Relaxed surfaces of PtS2Ba2O2H2 (C2/m)

Miller indices refer to the conventional cell with roughly a = 11.0 Å, b = 3.9 Å, c = 8.2 Å, beta = 97.0°. A slab's termination, or an adsorbate's site, needn't be the most stable one. Unless it was free, the lattice is the bulk crystal's, which may come from another functional.

A (111) slab (8 Ba, 8 H, 8 O, 4 Pt and 8 S atoms), relaxed in r2SCAN:
36
Lattice="5.8015 0 0 0.1967 9.0824 0 0 0 28.5236" pbc="T T F"
H 2.137 5.117 6.806
O 2.587 5.125 7.654
S 0.166 1.428 7.889
Ba 2.96 2.935 8.907
Ba 3.164 7.073 9.101
Pt 5.6 0.088 9.58
O 3.741 4.92 10.399
H 0.476 3.072 10.536
H 4.638 5.159 10.669
S 0.4 7.211 10.865
O 1.327 3.14 10.984
S 4.141 0.307 11.338
Ba 1.314 1.006 12.537
Ba 2.209 5.083 12.545
Pt 4.702 7.51 12.707
O 2.492 2.876 13.939
S 5.105 5.592 14.064
H 4.657 1.386 14.26
H 3.393 2.988 14.264
S 3.142 7.864 14.459
O 5.558 1.497 14.585
Pt 3.545 5.946 15.817
Ba 0.935 3.368 15.986
Ba 0.237 8.373 15.978
S 3.909 4.066 17.185
O 0.922 1.234 17.54
S 2.046 6.245 17.659
H 3.609 8.297 17.855
H 1.773 1.301 17.988
O 4.506 8.537 18.125
Pt 2.451 4.286 18.944
Ba 5.083 6.383 19.422
Ba 5.091 1.439 19.617
S 2.083 2.946 20.635
O 5.66 8.331 20.869
H 0.309 8.339 21.718

A (001) slab (4 Ba, 4 H, 4 O, 2 Pt and 4 S atoms), relaxed in r2SCAN:
18
Lattice="3.8081 0 0 -1.904 5.4802 0 0 0 31.2381" pbc="T T F"
H 1.904 3.995 6.868
O 1.904 3.716 7.784
Ba 0 3.404 9.328
S 1.904 1.01 10.472
Pt 1.904 5.475 11.533
S 0 4.458 12.591
Ba 1.904 2.096 13.748
H 0 0.102 14.92
O 0 1.034 15.166
O 1.904 3.332 16.072
H 1.904 4.263 16.318
Ba 0 2.269 17.49
S 0 5.388 18.647
Pt 1.904 4.371 19.705
S 0 3.355 20.767
Ba 1.904 0.962 21.91
O 0 0.65 23.454
H 0 0.37 24.371

A (201) slab (6 Ba, 6 H, 6 O, 3 Pt and 6 S atoms), relaxed in r2SCAN:
27
Lattice="3.8081 0 0 -1.904 10.5014 0 0 0 28.4502" pbc="T T F"
H 1.904 8.002 8.162
O 1.904 8.733 8.786
Ba 0 10.431 9.19
S 0 2.293 9.614
Pt 1.904 3.717 9.864
S 0 5.146 10.101
Ba 1.904 7.335 11.228
O 0 9.182 11.349
H 0 9.298 12.307
H 1.904 0.712 12.366
Ba 0 3.118 12.841
O 1.904 1.368 13.072
S 1.904 5.586 14.084
Pt 0 7.06 14.225
S 1.904 8.534 14.366
O 0 2.251 15.378
Ba 1.904 0.5 15.609
H 0 2.906 16.084
H 0 4.821 16.143
O 0 4.937 17.101
Ba 1.904 6.785 17.222
S 0 8.974 18.349
Pt 1.904 10.403 18.586
S 1.904 1.325 18.836
Ba 0 3.688 19.26
O 1.904 5.386 19.664
H 1.904 6.117 20.289

A (310) slab (8 Ba, 8 H, 8 O, 4 Pt and 8 S atoms), relaxed in r2SCAN:
36
Lattice="7.9159 0 0 -0.7718 8.2117 0 0 0 28.1105" pbc="T T F"
H 1.588 4.134 7.456
O 1.562 4.399 8.378
Ba 1.935 6.652 9.414
S 6.776 7.975 9.46
Ba 0.783 2.798 10.242
H 5.804 4.062 10.335
Pt 5.569 0.139 10.435
S 3.514 1.251 10.84
O 6.484 3.984 11.012
O 1.392 5.089 11.352
H 2.121 5.323 11.94
S 3.908 7.196 12.178
Ba 7.135 6.288 12.277
Pt 2.738 0.126 12.814
Ba 5.604 2.494 12.972
H 2.736 3.703 13.322
S 0.747 1.318 13.356
O 3.507 3.777 13.896
O 6.385 4.693 14.214
H 7.156 4.767 14.789
S 1.23 7.152 14.754
Ba 4.288 5.976 15.139
Pt 0.01 0.133 15.296
Ba 2.757 2.182 15.833
S 5.984 1.274 15.933
H -0.145 3.147 16.171
O 0.585 3.381 16.759
O 3.408 4.486 17.099
S 6.378 7.219 17.27
Pt 5.095 0.119 17.676
H 4.088 4.408 17.776
Ba 1.193 5.672 17.869
S 3.116 0.495 18.65
Ba 0.041 1.817 18.696
O 0.414 4.071 19.733
H 0.388 4.336 20.655

A (100) slab (12 Ba, 12 H, 12 O, 6 Pt and 12 S atoms), relaxed in r2SCAN:
54
Lattice="7.6161 0 0 3.8081 8.2479 0 0 0 31.4136" pbc="T T F"
H 9.234 4.778 7.393
O 9.471 5.602 7.831
Ba 7.574 7.164 8.184
H 6.526 4.359 8.52
O 6.088 5.218 8.593
S 3.759 1.94 9.402
S 7.577 2.021 9.533
Ba 3.732 5.201 9.515
Pt 1.844 0.799 10.375
Pt 5.684 0.803 10.375
H 9.036 4.115 10.816
H 6.071 4.437 10.863
S 7.571 7.842 11.245
S 3.762 7.933 11.295
O 9.541 4.339 11.611
O 5.577 4.366 11.694
Ba 3.758 2.66 12.597
Ba 7.544 2.733 12.69
Ba 9.46 6.44 13.347
Ba 5.661 6.447 13.387
O 3.743 4.832 14.12
O 7.572 4.863 14.202
S 1.851 1.314 14.893
S 5.651 1.289 14.866
H 3.719 4.928 15.079
H 7.594 4.989 15.157
Pt 3.751 0.103 15.738
Pt 7.559 0.106 15.732
H 7.596 3.469 16.313
H 3.711 3.53 16.391
S 9.467 7.144 16.578
S 5.651 7.169 16.603
O 3.741 3.626 17.35
O 7.572 3.595 17.269
Ba 1.842 2.017 18.125
Ba 5.66 2.011 18.081
Ba 7.543 5.725 18.78
Ba 3.758 5.798 18.873
O 5.576 4.091 19.776
O 1.924 4.119 19.86
S 3.761 0.525 20.175
S 7.569 0.615 20.225
H 6.07 4.02 20.606
H 9.036 4.345 20.656
Pt 5.682 7.655 21.095
Pt 9.459 7.658 21.095
S 7.575 6.437 21.938
Ba 3.732 3.256 21.954
S 3.758 6.518 22.068
O 6.088 3.24 22.875
H 6.525 4.099 22.948
Ba 7.574 1.295 23.285
O 1.854 2.858 23.637
H 9.232 3.683 24.073

A (51-2) slab (12 Ba, 12 H, 12 O, 6 Pt and 12 S atoms), relaxed in r2SCAN with the first 20 atoms held:
54
Lattice="9.4587 0 0 -4.4456 10.045 0 0 0 26.828" pbc="T T F"
H -0.708 8.035 11.49
H 3.575 2.245 11.748
O -0.064 7.812 12.172
S -3.627 9.161 12.231
Ba 2.514 8.278 12.423
Pt 5.78 6.775 12.517
Ba -0.414 5.272 12.61
S 5.727 4.389 12.802
O 2.164 5.738 12.861
H 2.971 1.26 13.285
H 2.808 5.515 13.543
O 3.615 1.037 13.967
S 0.052 2.386 14.026
Ba 6.193 1.503 14.218
Pt 0 0 14.311
Ba -1.18 8.542 14.405
S 4.961 7.659 14.597
O 1.398 9.008 14.656
H 2.205 4.53 15.08
H 2.042 8.785 15.338
H 0.892 1.358 7.897
O 1.488 0.982 8.553
S 7.213 2.464 8.734
Ba 4.101 1.123 8.993
S 2.913 7.969 9.084
Ba -3.398 8.481 9.097
H -0.133 8.206 9.247
O -0.912 8.77 9.183
Pt 7.226 0.151 9.337
H 0.164 4.85 9.675
O 0.752 4.499 10.353
S 6.58 5.839 10.428
Ba 3.293 4.971 10.647
Ba 0.349 1.968 10.762
Pt 6.515 3.496 10.791
O 2.991 2.382 10.989
S 6.51 1.211 11.186
S -0.731 5.564 15.642
O 2.789 4.394 15.839
Pt -0.735 3.279 16.037
Ba 5.431 4.808 16.066
Ba 2.487 1.805 16.181
S 8.659 0.936 16.4
O 5.028 2.276 16.475
H 5.616 1.925 17.153
Pt -1.446 6.624 17.491
O 2.246 8.05 17.645
H 1.467 8.615 17.581
Ba 4.732 8.339 17.731
S -1.579 8.851 17.744
Ba 1.679 5.652 17.835
S -1.433 4.311 18.094
O 4.292 5.794 18.275
H 4.888 5.417 18.931

A (20-1) slab (6 Ba, 6 H, 6 O, 3 Pt and 6 S atoms), relaxed in r2SCAN:
27
Lattice="3.8081 0 0 1.904 9.2651 0 0 0 28.4801" pbc="T T F"
H 3.808 8.605 7.808
S 3.808 2.242 8.002
O 3.808 8.008 8.564
Ba 3.808 5.413 8.901
Pt 1.904 2.577 9.455
Ba 1.904 8.959 10.141
O 1.904 6.262 10.346
S 3.808 2.922 10.885
H 1.904 5.746 11.164
S 3.808 8.808 12.836
H 1.904 6.387 12.863
Ba 1.904 2.954 13.415
O 1.904 5.594 13.413
Pt 0 0 14.24
O 3.808 3.671 15.068
Ba 3.808 6.311 15.065
S 1.904 0.458 15.645
H 3.808 2.878 15.617
H 3.808 3.519 17.316
S 1.904 6.343 17.595
O 3.808 3.003 18.134
Ba 3.808 0.306 18.34
Pt 3.808 6.688 19.025
Ba 1.904 3.852 19.579
O 1.904 1.257 19.916
S 1.904 7.023 20.478
H 1.904 0.66 20.672

A (31-3) slab (12 Ba, 12 H, 12 O, 6 Pt and 12 S atoms), relaxed in r2SCAN with the first 20 atoms held:
54
Lattice="7.9159 0 0 -1.0997 10.8287 0 0 0 27.1136" pbc="T T F"
Ba 0.078 3.53 11.255
Ba 3.991 9.029 11.879
S 3.085 2.903 12.31
H 2.49 6.062 12.385
O 6.102 7.598 12.394
Pt 5.168 1.73 12.562
O 3.135 6.69 12.73
H 6.746 8.226 12.739
S 7.251 0.556 12.814
Ba 5.245 5.259 13.245
Ba 1.243 10.758 13.869
S 0.337 4.633 14.299
H -0.258 7.792 14.375
O 3.354 9.328 14.383
Pt 2.42 3.459 14.552
O 0.387 8.419 14.72
H 3.999 9.956 14.728
S 4.503 2.286 14.804
Ba 2.498 6.989 15.234
Ba 7.51 1.659 15.858
Ba 2.397 5.324 8.239
H 0.426 2.547 8.407
H 5.102 3.451 8.385
O 4.162 3.647 8.43
S -0.321 10.152 8.479
S 3.722 8.111 8.678
O 1.053 3.169 8.794
Pt 1.71 9.043 9.031
Ba 3.027 1.483 9.346
Ba 6.708 7.278 9.853
H 5.21 4.451 10.245
S 5.911 1.223 10.317
O 0.994 5.846 10.322
O 5.882 4.973 10.706
H 1.463 6.575 10.747
Pt 6.81 10.806 10.659
S 0.8 9.512 11.039
S 5.689 6.506 16.074
O 1.706 0.216 16.408
H 5.025 9.442 16.366
Pt -0.322 5.211 16.455
S 1.677 3.966 16.797
O 5.494 10.172 16.791
H 2.378 0.738 16.869
Ba -0.22 8.74 17.26
Ba 4.561 3.706 17.767
Pt 4.778 6.975 18.082
O 6.535 2.02 18.319
S 2.766 7.906 18.435
S 6.809 5.866 18.635
O 3.425 1.542 18.684
H 2.486 1.738 18.728
H 7.162 2.642 18.706
Ba 4.091 10.693 18.875
